Relaxed structures from a DFT study of these cases:
- TiCl4 adsorbed on bare Ru(0001)
- the reaction TiCl4 → TiCl3* + Cl* on bare Ru(0001)

They can include metastable forms and reference structures, such as a clean host or a free molecule. Learned potentials proposed many of the starting structures, and made any amorphous part.

A slab (Cl4Ru64Ti), relaxed in r2SCAN+rVV10 with the first 32 atoms held:
69
Lattice="10.788 0 0 -5.394 9.3427 0 0 0 25" pbc="T T F"
Ru 0 1.557 6
Ru 2.697 1.557 6
Ru 5.394 1.557 6
Ru 8.091 1.557 6
Ru -1.348 3.893 6
Ru 1.348 3.893 6
Ru 4.045 3.893 6
Ru 6.743 3.893 6
Ru -2.697 6.228 6
Ru 0 6.228 6
Ru 2.697 6.228 6
Ru 5.394 6.228 6
Ru -4.045 8.564 6
Ru -1.348 8.564 6
Ru 1.348 8.564 6
Ru 4.045 8.564 6
Ru 1.348 0.779 8.126
Ru 4.045 0.779 8.126
Ru 6.743 0.779 8.126
Ru 9.44 0.779 8.126
Ru 0 3.114 8.126
Ru 2.697 3.114 8.126
Ru 5.394 3.114 8.126
Ru 8.091 3.114 8.126
Ru -1.348 5.45 8.126
Ru 1.348 5.45 8.126
Ru 4.045 5.45 8.126
Ru 6.743 5.45 8.126
Ru -2.697 7.786 8.126
Ru 0 7.786 8.126
Ru 2.697 7.786 8.126
Ru 5.394 7.786 8.126
Ru 2.675 1.566 10.215
Ru 5.413 1.567 10.217
Ru -1.35 8.551 10.207
Ru -0.007 1.555 10.266
Ru 8.094 1.554 10.266
Ru -1.351 3.89 10.279
Ru 1.343 3.895 10.26
Ru 4.044 3.889 10.255
Ru 6.744 3.894 10.261
Ru -2.707 6.225 10.256
Ru 0.006 6.225 10.256
Ru 2.693 6.234 10.256
Ru 5.394 6.233 10.256
Ru -4.045 8.567 10.275
Ru 1.345 8.566 10.274
Ru 4.044 8.568 10.254
Ru 4.042 0.789 12.24
Ru 9.436 0.777 12.3
Ru -0.024 3.121 12.302
Ru 8.11 3.121 12.303
Ru 2.712 3.154 12.33
Ru 5.373 3.155 12.329
Ru -1.351 5.405 12.294
Ru 1.346 5.451 12.29
Ru 4.042 5.492 12.292
Ru 6.739 5.451 12.29
Ru -2.696 7.758 12.319
Ru -0.006 7.758 12.32
Ru 2.716 7.777 12.302
Ru 5.37 7.775 12.302
Ru 1.335 0.777 12.365
Ru 6.751 0.777 12.365
Ti 4.045 0.687 14.425
Cl 4.041 3.157 14.528
Cl -1.342 7.569 14.512
Cl 1.681 0.721 14.842
Cl 6.409 0.737 14.841

A slab (Cl4Ru64Ti), relaxed in r2SCAN+rVV10 with the first 32 atoms held:
69
Lattice="10.788 0 0 -5.394 9.3427 0 0 0 25" pbc="T T F"
Ru 0 1.557 6
Ru 2.697 1.557 6
Ru 5.394 1.557 6
Ru 8.091 1.557 6
Ru -1.348 3.893 6
Ru 1.348 3.893 6
Ru 4.045 3.893 6
Ru 6.743 3.893 6
Ru -2.697 6.228 6
Ru 0 6.228 6
Ru 2.697 6.228 6
Ru 5.394 6.228 6
Ru -4.045 8.564 6
Ru -1.348 8.564 6
Ru 1.348 8.564 6
Ru 4.045 8.564 6
Ru 1.348 0.779 8.126
Ru 4.045 0.779 8.126
Ru 6.743 0.779 8.126
Ru 9.44 0.779 8.126
Ru 0 3.114 8.126
Ru 2.697 3.114 8.126
Ru 5.394 3.114 8.126
Ru 8.091 3.114 8.126
Ru -1.348 5.45 8.126
Ru 1.348 5.45 8.126
Ru 4.045 5.45 8.126
Ru 6.743 5.45 8.126
Ru -2.697 7.786 8.126
Ru 0 7.786 8.126
Ru 2.697 7.786 8.126
Ru 5.394 7.786 8.126
Ru 8.095 1.568 10.211
Ru -0.006 6.22 10.211
Ru 5.388 6.233 10.244
Ru 5.381 1.547 10.261
Ru 0.001 1.559 10.265
Ru 2.687 1.563 10.25
Ru -1.361 3.899 10.279
Ru 1.347 3.891 10.265
Ru 4.045 3.896 10.262
Ru 6.744 3.894 10.253
Ru -2.698 6.227 10.252
Ru 2.691 6.241 10.265
Ru -4.048 8.564 10.263
Ru -1.347 8.581 10.259
Ru 1.342 8.568 10.275
Ru 4.032 8.564 10.266
Ru 1.318 0.782 12.294
Ru 9.478 0.792 12.288
Ru 0.009 3.109 12.297
Ru 2.679 3.139 12.294
Ru 8.096 3.103 12.309
Ru 5.369 3.161 12.288
Ru 1.358 5.409 12.288
Ru 4.051 5.439 12.294
Ru -1.335 5.453 12.31
Ru 6.709 5.468 12.295
Ru -2.749 7.784 12.289
Ru -0.059 7.751 12.347
Ru 5.405 7.786 12.294
Ru 4.003 0.804 12.376
Ru 6.743 0.847 12.351
Ru 2.72 7.77 12.372
Ti 0.654 8.96 14.333
Cl 7.272 1.825 14.538
Cl -0.704 6.813 14.52
Cl 4.045 0.785 14.851
Cl 2.639 7.783 14.853

A slab (Cl4Ru64Ti), relaxed in r2SCAN+rVV10 with the first 32 atoms held:
69
Lattice="10.788 0 0 -5.394 9.3427 0 0 0 25" pbc="T T F"
Ru 0 1.557 6
Ru 2.697 1.557 6
Ru 5.394 1.557 6
Ru 8.091 1.557 6
Ru -1.348 3.893 6
Ru 1.348 3.893 6
Ru 4.045 3.893 6
Ru 6.743 3.893 6
Ru -2.697 6.228 6
Ru 0 6.228 6
Ru 2.697 6.228 6
Ru 5.394 6.228 6
Ru -4.045 8.564 6
Ru -1.348 8.564 6
Ru 1.348 8.564 6
Ru 4.045 8.564 6
Ru 1.348 0.779 8.126
Ru 4.045 0.779 8.126
Ru 6.743 0.779 8.126
Ru 9.44 0.779 8.126
Ru 0 3.114 8.126
Ru 2.697 3.114 8.126
Ru 5.394 3.114 8.126
Ru 8.091 3.114 8.126
Ru -1.348 5.45 8.126
Ru 1.348 5.45 8.126
Ru 4.045 5.45 8.126
Ru 6.743 5.45 8.126
Ru -2.697 7.786 8.126
Ru 0 7.786 8.126
Ru 2.697 7.786 8.126
Ru 5.394 7.786 8.126
Ru 2.694 1.531 10.188
Ru 1.329 3.91 10.229
Ru 4.062 3.911 10.228
Ru 0.002 1.561 10.256
Ru 5.388 1.561 10.256
Ru 8.088 1.564 10.253
Ru -1.352 3.893 10.27
Ru 6.741 3.894 10.269
Ru -2.699 6.228 10.279
Ru -0.004 6.238 10.254
Ru 2.695 6.227 10.27
Ru 5.394 6.238 10.254
Ru -4.049 8.567 10.271
Ru -1.349 8.565 10.27
Ru 1.346 8.563 10.252
Ru 4.044 8.563 10.253
Ru 2.693 3.126 12.206
Ru 1.327 0.797 12.331
Ru 4.06 0.797 12.332
Ru 6.767 0.763 12.293
Ru 9.407 0.762 12.293
Ru -0.029 3.072 12.333
Ru 5.415 3.072 12.332
Ru 8.087 3.12 12.297
Ru -1.379 5.474 12.304
Ru 6.767 5.474 12.304
Ru -2.701 7.767 12.303
Ru -0.009 7.802 12.294
Ru 2.693 7.818 12.293
Ru 5.397 7.801 12.294
Ru 1.312 5.493 12.365
Ru 4.075 5.492 12.364
Ti 2.687 3.754 14.381
Cl 4.46 2.024 14.542
Cl 0.928 2.017 14.55
Cl 1.014 5.405 14.788
Cl 4.358 5.408 14.79

A slab (Cl4Ru64Ti), relaxed in r2SCAN+rVV10 with the first 32 atoms held:
69
Lattice="10.788 0 0 -5.394 9.3427 0 0 0 25" pbc="T T F"
Ru 0 1.557 6
Ru 2.697 1.557 6
Ru 5.394 1.557 6
Ru 8.091 1.557 6
Ru -1.348 3.893 6
Ru 1.348 3.893 6
Ru 4.045 3.893 6
Ru 6.743 3.893 6
Ru -2.697 6.228 6
Ru 0 6.228 6
Ru 2.697 6.228 6
Ru 5.394 6.228 6
Ru -4.045 8.564 6
Ru -1.348 8.564 6
Ru 1.348 8.564 6
Ru 4.045 8.564 6
Ru 1.348 0.779 8.126
Ru 4.045 0.779 8.126
Ru 6.743 0.779 8.126
Ru 9.44 0.779 8.126
Ru 0 3.114 8.126
Ru 2.697 3.114 8.126
Ru 5.394 3.114 8.126
Ru 8.091 3.114 8.126
Ru -1.348 5.45 8.126
Ru 1.348 5.45 8.126
Ru 4.045 5.45 8.126
Ru 6.743 5.45 8.126
Ru -2.697 7.786 8.126
Ru 0 7.786 8.126
Ru 2.697 7.786 8.126
Ru 5.394 7.786 8.126
Ru 2.698 1.543 10.201
Ru 8.094 1.559 10.248
Ru -0.014 6.235 10.212
Ru 1.346 8.565 10.248
Ru 0 1.566 10.285
Ru 5.388 1.555 10.259
Ru -1.343 3.896 10.261
Ru 1.347 3.895 10.269
Ru 4.035 3.91 10.261
Ru 6.738 3.893 10.253
Ru -2.702 6.229 10.266
Ru 2.709 6.229 10.257
Ru 5.396 6.238 10.255
Ru -4.057 8.563 10.266
Ru -1.348 8.572 10.268
Ru 4.042 8.569 10.267
Ru 1.349 0.754 12.319
Ru 4.038 0.789 12.309
Ru 6.76 0.809 12.293
Ru 9.42 0.775 12.299
Ru 2.737 3.079 12.342
Ru 5.429 3.108 12.284
Ru 8.063 3.115 12.291
Ru -1.402 5.459 12.291
Ru 1.34 5.52 12.333
Ru 6.762 5.457 12.291
Ru -2.713 7.766 12.292
Ru -0.017 7.783 12.3
Ru 2.698 7.824 12.32
Ru 5.403 7.805 12.297
Ru -0.058 3.121 12.37
Ru 4.091 5.449 12.376
Ti 1.991 4.279 14.282
Cl 2.715 1.72 14.392
Cl 1.279 6.902 14.362
Cl -0.152 3.47 14.847
Cl 4.097 5.162 14.874

A slab (Cl4Ru64Ti), relaxed in r2SCAN+rVV10 with the first 32 atoms held:
69
Lattice="10.788 0 0 -5.394 9.3427 0 0 0 25" pbc="T T F"
Ru 0 1.557 6
Ru 2.697 1.557 6
Ru 5.394 1.557 6
Ru 8.091 1.557 6
Ru -1.348 3.893 6
Ru 1.348 3.893 6
Ru 4.045 3.893 6
Ru 6.743 3.893 6
Ru -2.697 6.228 6
Ru 0 6.228 6
Ru 2.697 6.228 6
Ru 5.394 6.228 6
Ru -4.045 8.564 6
Ru -1.348 8.564 6
Ru 1.348 8.564 6
Ru 4.045 8.564 6
Ru 1.348 0.779 8.126
Ru 4.045 0.779 8.126
Ru 6.743 0.779 8.126
Ru 9.44 0.779 8.126
Ru 0 3.114 8.126
Ru 2.697 3.114 8.126
Ru 5.394 3.114 8.126
Ru 8.091 3.114 8.126
Ru -1.348 5.45 8.126
Ru 1.348 5.45 8.126
Ru 4.045 5.45 8.126
Ru 6.743 5.45 8.126
Ru -2.697 7.786 8.126
Ru 0 7.786 8.126
Ru 2.697 7.786 8.126
Ru 5.394 7.786 8.126
Ru -0.022 1.566 10.216
Ru 2.715 1.567 10.216
Ru -4.047 8.551 10.206
Ru 5.397 1.555 10.266
Ru 8.084 1.555 10.266
Ru -1.354 3.895 10.261
Ru 1.347 3.889 10.255
Ru 4.047 3.894 10.262
Ru 6.74 3.89 10.279
Ru -2.691 6.224 10.256
Ru -0.004 6.234 10.256
Ru 2.697 6.233 10.256
Ru 5.384 6.226 10.256
Ru -1.352 8.566 10.274
Ru 1.346 8.568 10.254
Ru 4.046 8.567 10.275
Ru 1.345 0.789 12.242
Ru 6.739 0.776 12.299
Ru 5.413 3.121 12.303
Ru 8.067 3.121 12.303
Ru 0.015 3.153 12.33
Ru 2.677 3.154 12.329
Ru 6.74 5.405 12.294
Ru -1.351 5.451 12.29
Ru 1.346 5.491 12.292
Ru 4.042 5.451 12.29
Ru -2.704 7.759 12.32
Ru 0.019 7.777 12.302
Ru 2.672 7.775 12.302
Ru 5.395 7.758 12.319
Ru 4.054 0.777 12.365
Ru 9.425 0.778 12.365
Ti 1.349 0.685 14.424
Cl 1.342 3.156 14.527
Cl -4.041 7.566 14.513
Cl 3.714 0.735 14.843
Cl 9.772 0.721 14.84

A slab (Cl4Ru64Ti), relaxed in r2SCAN+rVV10 with the first 32 atoms held:
69
Lattice="10.788 0 0 -5.394 9.3427 0 0 0 25" pbc="T T F"
Ru 0 1.557 6
Ru 2.697 1.557 6
Ru 5.394 1.557 6
Ru 8.091 1.557 6
Ru -1.348 3.893 6
Ru 1.348 3.893 6
Ru 4.045 3.893 6
Ru 6.743 3.893 6
Ru -2.697 6.228 6
Ru 0 6.228 6
Ru 2.697 6.228 6
Ru 5.394 6.228 6
Ru -4.045 8.564 6
Ru -1.348 8.564 6
Ru 1.348 8.564 6
Ru 4.045 8.564 6
Ru 1.348 0.779 8.126
Ru 4.045 0.779 8.126
Ru 6.743 0.779 8.126
Ru 9.44 0.779 8.126
Ru 0 3.114 8.126
Ru 2.697 3.114 8.126
Ru 5.394 3.114 8.126
Ru 8.091 3.114 8.126
Ru -1.348 5.45 8.126
Ru 1.348 5.45 8.126
Ru 4.045 5.45 8.126
Ru 6.743 5.45 8.126
Ru -2.697 7.786 8.126
Ru 0 7.786 8.126
Ru 2.697 7.786 8.126
Ru 5.394 7.786 8.126
Ru -0.022 1.566 10.216
Ru 2.716 1.566 10.216
Ru -4.047 8.551 10.206
Ru 5.397 1.554 10.267
Ru 8.083 1.555 10.265
Ru -1.354 3.895 10.26
Ru 1.347 3.889 10.255
Ru 4.047 3.894 10.262
Ru 6.74 3.89 10.279
Ru -2.691 6.225 10.256
Ru -0.004 6.234 10.257
Ru 2.697 6.233 10.256
Ru 5.384 6.225 10.255
Ru -1.352 8.566 10.274
Ru 1.346 8.568 10.254
Ru 4.046 8.567 10.275
Ru 1.346 0.789 12.241
Ru 6.739 0.777 12.299
Ru 5.413 3.121 12.303
Ru 8.067 3.121 12.303
Ru 0.015 3.154 12.33
Ru 2.676 3.154 12.329
Ru 6.74 5.405 12.294
Ru -1.352 5.451 12.29
Ru 1.347 5.491 12.292
Ru 4.042 5.451 12.29
Ru -2.703 7.76 12.32
Ru 0.019 7.777 12.302
Ru 2.672 7.774 12.302
Ru 5.395 7.758 12.32
Ru 4.054 0.776 12.367
Ru 9.425 0.777 12.364
Ti 1.346 0.685 14.424
Cl 1.344 3.155 14.528
Cl -4.051 7.567 14.514
Cl 3.712 0.731 14.843
Cl 9.769 0.727 14.838
